Crystal record: Ga2HfZrP4F2 (Imm2)

This crystal was modelled from GaHfN2F (P-6m2; itself a randomly generated crystal) by replacing N by P, then replacing 50% of the Hf by Zr in an ordered pattern.

Structure relaxed by PBEsol in a DFT program. Relaxed separately: the machine-learned potential PET-MAD-S 1.6+D3(BJ) and r2SCAN+D3(BJ).

Computing times, on virtual CPUs of a shared Intel Xeon (Granite Rapids) server
Method | k-points | One run
PBEsol | 7×7×7 | 3.2 min on 1 CPU
r2SCAN+D3(BJ) | 7×7×7 | 3.6 min on 1 CPU
PET-MAD-S 1.6+D3(BJ) | n/a | under 1 s on 1 CPU
One run is the wall time to compute the 10-atom cell from scratch, at fixed geometry with those k-points, plus any analysis of its bands, orbitals and charges, which differs between methods.

A machine-learned potential finds that this structure, once disturbed, distorts and gains at least 26 meV per atom. The formation energy's elemental references include orthorhombic P.

Property | PBEsol | PET-MAD-S 1.6+D3(BJ) | r2SCAN+D3(BJ)
Band gap (eV) | 0.00 | n/a | 0.15
Formation energy (eV/atom) | −0.985 | −1.137 | −1.136
Volume per atom (Å³) | 18.79 | 18.68 | 18.84

It has no band gap in PBEsol.

At 0 K, PBEsol finds it unstable, with imaginary vibration at the zone centre (down to 86i cm⁻¹).

The crystal is orthorhombic (Imm2). Its primitive cell in extended XYZ format, in Å:
10
Lattice="1.9082 3.305 0 5.7292 -3.3078 0 -3.8187 0.0014 -7.4435" pbc="T T T"
P 1.895 -1.094 -5.125
P 0.016 2.194 -5.134
P 1.895 -1.094 -2.318
P 5.745 -1.113 -2.31
F -1.91 1.103 -7.434
F 3.819 -2.205 -0.009
Ga 1.908 -1.101 -7.44
Ga 1.908 -1.101 -0.004
Zr 3.822 -2.207 -3.722
Hf 1.907 1.102 -3.722

Hf has 6 P at 2.60 to 2.61 Å; Zr has 6 P at 2.62 to 2.63 Å; Ga has 3 F at 2.20 to 2.21 and 2 P at 2.31 Å.